Relaxed structures: Fm-3m Mg2Si(110) on R-3m RbHoSe2(10-14)

4 cells of Mg2Si(110) on 3 of RbHoSe2(10-14), with [1-10] along [20-2-1]; the film is strained by +3.5% and −0.9% in the plane and −0.5% along its normal. The learned potential PET-MAD placed the film on the substrate, for up to three pairs of terminations. DFT then relaxed up to 6 Å on each side of the interface, with the rest of the substrate held and the rest of the film rigid, and the same atoms of each slab alone.

The interface (18 Ho, 80 Mg, 18 Rb, 36 Se and 40 Si atoms), relaxed in r2SCAN+rVV10:
192
Lattice="0 9.2543 0 -12.5285 0 0 0 0 51.84" pbc="T T F"
Se -12.527 2.468 6.63
Se -8.351 2.468 6.63
Se -4.175 2.468 6.63
Rb -10.435 8.978 6.619
Rb -6.259 8.978 6.619
Rb -2.083 8.978 6.619
Ho -10.442 4.283 7.116
Ho -6.266 4.283 7.116
Ho -2.09 4.283 7.116
Se -8.353 6.285 7.079
Se -4.177 6.285 7.079
Se 0 6.285 7.079
Rb -8.352 1.654 9.945
Rb -4.176 1.654 9.945
Rb 0.001 1.654 9.945
Se -10.441 4.351 9.876
Se -6.265 4.351 9.876
Se -2.089 4.351 9.876
Ho -8.354 6.362 9.962
Ho -4.178 6.362 9.962
Ho -0.002 6.362 9.962
Se -10.442 8.289 10.171
Se -6.266 8.289 10.171
Se -2.089 8.289 10.171
Se -8.352 6.275 12.873
Se -4.176 6.275 12.873
Se 0 6.275 12.873
Rb -10.441 3.6 13.093
Rb -6.264 3.6 13.093
Rb -2.088 3.6 13.093
Ho -10.441 8.228 13.093
Ho -6.264 8.228 13.093
Ho -2.088 8.228 13.093
Se -8.352 0.926 13.313
Se -4.176 0.926 13.313
Se 0 0.926 13.313
Se -10.441 8.159 15.96
Se -6.264 8.159 15.96
Se -2.088 8.159 15.96
Ho -8.352 0.858 16.18
Ho -4.176 0.858 16.18
Ho 0 0.858 16.18
Rb -8.352 5.485 16.18
Rb -4.176 5.485 16.18
Rb 0 5.485 16.18
Se -10.441 2.811 16.4
Se -6.264 2.811 16.4
Se -2.088 2.811 16.4
Se -8.353 0.785 19.048
Se -4.142 0.802 19.023
Se -0.036 0.802 19.023
Ho -2.089 2.774 19.233
Rb -10.447 7.374 19.206
Rb -6.259 7.375 19.206
Ho -10.462 2.717 19.273
Ho -6.245 2.717 19.273
Se -8.354 4.671 19.344
Rb -2.089 7.337 19.412
Se -4.148 4.658 19.608
Se -0.031 4.658 19.607
Se -10.355 2.689 22.128
Se -6.353 2.689 22.127
Ho -8.354 4.698 22.068
Rb -4.171 0.017 22.21
Rb -0.01 0.017 22.21
Se -10.323 6.628 22.387
Se -6.386 6.628 22.387
Rb -8.355 0.061 22.587
Ho -12.407 4.662 22.586
Ho -4.302 4.662 22.586
Se -2.09 2.71 22.735
Se -2.091 6.599 22.987
Mg -10.155 6.918 25.073
Mg -6.555 6.918 25.073
Mg -10.158 2.336 25.152
Mg -6.553 2.336 25.152
Si -11.552 0.019 25.296
Si -5.158 0.019 25.296
Mg -3.626 2.288 25.273
Mg -0.556 2.288 25.273
Si -11.644 4.603 25.313
Si -5.067 4.603 25.313
Mg -3.624 6.971 25.285
Mg -0.558 6.971 25.285
Si -8.355 2.333 27.247
Si -8.355 6.928 27.212
Mg -9.928 0 27.373
Mg -6.782 0 27.373
Mg -9.935 4.636 27.377
Mg -6.775 4.636 27.377
Mg -3.669 0.013 27.498
Mg -0.512 0.014 27.498
Si -2.091 2.302 27.477
Mg -3.619 4.619 27.523
Mg -0.562 4.619 27.523
Si -2.091 6.955 27.483
Mg -9.919 2.32 29.618
Mg -6.791 2.32 29.617
Mg -9.914 6.943 29.612
Mg -6.796 6.943 29.611
Si -11.444 0.002 29.69
Si -5.266 0.002 29.69
Mg -3.697 2.309 29.679
Mg -0.484 2.309 29.678
Si -11.456 4.633 29.678
Si -5.255 4.633 29.678
Mg -3.693 6.953 29.679
Mg -0.489 6.953 29.678
Mg -9.914 0.004 31.883
Mg -6.798 0.005 31.883
Mg -3.65 0.004 31.883
Mg -0.533 0.005 31.883
Si -8.355 2.317 31.883
Si -2.091 2.317 31.883
Mg -9.914 4.631 31.883
Mg -6.798 4.632 31.883
Mg -3.65 4.631 31.883
Mg -0.533 4.632 31.883
Si -8.355 6.944 31.883
Si -2.091 6.944 31.883
Si -11.487 0.003 34.107
Si -5.223 0.003 34.107
Mg -9.93 2.318 34.106
Mg -6.782 2.317 34.107
Mg -3.665 2.318 34.106
Mg -0.518 2.317 34.107
Si -11.487 4.63 34.107
Si -5.223 4.63 34.107
Mg -9.93 6.945 34.106
Mg -6.782 6.945 34.107
Mg -3.665 6.945 34.106
Mg -0.518 6.945 34.107
Mg -9.914 0.004 36.331
Mg -6.798 0.005 36.33
Mg -3.65 0.004 36.331
Mg -0.533 0.005 36.33
Si -8.355 2.317 36.33
Si -2.091 2.317 36.33
Mg -9.914 4.631 36.331
Mg -6.798 4.632 36.33
Mg -3.65 4.631 36.331
Mg -0.533 4.632 36.33
Si -8.355 6.944 36.33
Si -2.091 6.944 36.33
Si -11.487 0.003 38.554
Si -5.223 0.003 38.554
Mg -9.93 2.318 38.553
Mg -6.782 2.317 38.554
Mg -3.665 2.318 38.553
Mg -0.518 2.317 38.554
Si -11.487 4.63 38.554
Si -5.223 4.63 38.554
Mg -9.93 6.945 38.553
Mg -6.782 6.945 38.554
Mg -3.665 6.945 38.553
Mg -0.518 6.945 38.554
Mg -9.914 0.004 40.778
Mg -6.798 0.005 40.777
Mg -3.65 0.004 40.778
Mg -0.533 0.005 40.777
Si -8.355 2.317 40.777
Si -2.091 2.317 40.777
Mg -9.914 4.631 40.778
Mg -6.798 4.632 40.777
Mg -3.65 4.631 40.778
Mg -0.533 4.632 40.777
Si -8.355 6.944 40.777
Si -2.091 6.944 40.777
Si -11.488 0.004 43.031
Si -5.223 0.004 43.031
Mg -9.905 2.317 43.019
Mg -6.808 2.318 43.021
Mg -3.64 2.317 43.019
Mg -0.544 2.318 43.021
Si -11.488 4.631 43.031
Si -5.223 4.631 43.031
Mg -9.905 6.944 43.019
Mg -6.808 6.945 43.021
Mg -3.64 6.944 43.019
Mg -0.544 6.945 43.021
Mg -9.796 0.001 45.113
Mg -6.925 0.005 45.111
Mg -3.532 0.001 45.113
Mg -0.661 0.005 45.111
Mg -9.796 4.628 45.113
Mg -6.925 4.632 45.111
Mg -3.532 4.628 45.113
Mg -0.661 4.632 45.111
Si -8.36 2.314 45.247
Si -2.095 2.314 45.247
Si -8.36 6.941 45.247
Si -2.095 6.941 45.247

The strained slab of Fm-3m Mg2Si(110) alone (80 Mg and 40 Si atoms), relaxed in r2SCAN+rVV10:
120
Lattice="0 9.2543 0 -12.5285 0 0 0 0 33.6" pbc="T T F"
Si -11.49 0.01 6.782
Si -5.226 0.01 6.783
Si -11.49 4.636 6.783
Si -5.226 4.637 6.782
Mg -10.056 2.326 6.923
Mg -6.662 2.324 6.921
Mg -3.794 2.327 6.924
Mg -0.398 2.324 6.922
Mg -10.057 6.953 6.924
Mg -6.661 6.95 6.923
Mg -3.793 6.953 6.923
Mg -0.398 6.951 6.922
Mg -9.941 0.012 9.013
Mg -6.77 0.012 9.014
Mg -3.677 0.012 9.012
Mg -0.505 0.012 9.014
Si -8.355 2.326 8.998
Si -2.091 2.325 8.998
Mg -9.941 4.639 9.013
Mg -6.769 4.638 9.014
Mg -3.676 4.639 9.012
Mg -0.506 4.639 9.014
Si -8.356 6.952 8.999
Si -2.092 6.953 8.998
Mg -9.942 2.325 11.242
Mg -6.769 2.326 11.242
Mg -3.677 2.325 11.242
Mg -0.504 2.325 11.241
Mg -9.942 6.953 11.243
Mg -6.768 6.953 11.242
Mg -3.677 6.953 11.242
Mg -0.504 6.953 11.241
Si -11.486 0.012 11.268
Si -5.222 0.011 11.268
Si -11.487 4.639 11.268
Si -5.221 4.639 11.268
Mg -9.914 0.012 13.454
Mg -6.797 0.013 13.453
Mg -3.649 0.012 13.454
Mg -0.532 0.013 13.453
Si -8.354 2.325 13.454
Si -2.09 2.325 13.454
Mg -9.914 4.639 13.454
Mg -6.797 4.64 13.453
Mg -3.649 4.639 13.454
Mg -0.532 4.64 13.453
Si -8.354 6.952 13.454
Si -2.09 6.952 13.454
Si -11.486 0.011 15.677
Si -5.222 0.011 15.677
Mg -9.929 2.327 15.677
Mg -6.782 2.326 15.678
Mg -3.665 2.327 15.677
Mg -0.517 2.326 15.678
Si -11.486 4.639 15.677
Si -5.222 4.639 15.677
Mg -9.929 6.954 15.677
Mg -6.782 6.953 15.678
Mg -3.665 6.954 15.677
Mg -0.517 6.953 15.678
Mg -9.914 0.012 17.901
Mg -6.797 0.013 17.9
Mg -3.649 0.012 17.901
Mg -0.532 0.013 17.9
Si -8.354 2.325 17.901
Si -2.09 2.325 17.901
Mg -9.914 4.639 17.901
Mg -6.797 4.64 17.9
Mg -3.649 4.639 17.901
Mg -0.532 4.64 17.9
Si -8.354 6.952 17.901
Si -2.09 6.952 17.901
Si -11.486 0.011 20.124
Si -5.222 0.011 20.124
Mg -9.929 2.327 20.124
Mg -6.782 2.326 20.125
Mg -3.665 2.327 20.124
Mg -0.517 2.326 20.125
Si -11.486 4.639 20.124
Si -5.222 4.639 20.124
Mg -9.929 6.954 20.124
Mg -6.782 6.953 20.125
Mg -3.665 6.954 20.124
Mg -0.517 6.953 20.125
Mg -9.914 0.012 22.348
Mg -6.797 0.013 22.347
Mg -3.649 0.012 22.348
Mg -0.532 0.013 22.347
Si -8.354 2.325 22.348
Si -2.09 2.325 22.348
Mg -9.914 4.639 22.348
Mg -6.797 4.64 22.347
Mg -3.649 4.639 22.348
Mg -0.532 4.64 22.347
Si -8.354 6.952 22.348
Si -2.09 6.952 22.348
Si -11.487 0.013 24.602
Si -5.223 0.013 24.602
Mg -9.904 2.325 24.59
Mg -6.808 2.326 24.592
Mg -3.64 2.325 24.59
Mg -0.543 2.326 24.592
Si -11.487 4.64 24.602
Si -5.223 4.64 24.602
Mg -9.904 6.953 24.59
Mg -6.808 6.953 24.592
Mg -3.64 6.953 24.59
Mg -0.543 6.953 24.592
Mg -9.796 0.01 26.684
Mg -6.924 0.013 26.682
Mg -3.531 0.01 26.684
Mg -0.66 0.013 26.682
Mg -9.796 4.637 26.684
Mg -6.924 4.64 26.682
Mg -3.531 4.637 26.684
Mg -0.66 4.64 26.682
Si -8.359 2.322 26.818
Si -2.095 2.322 26.818
Si -8.359 6.95 26.818
Si -2.095 6.95 26.818
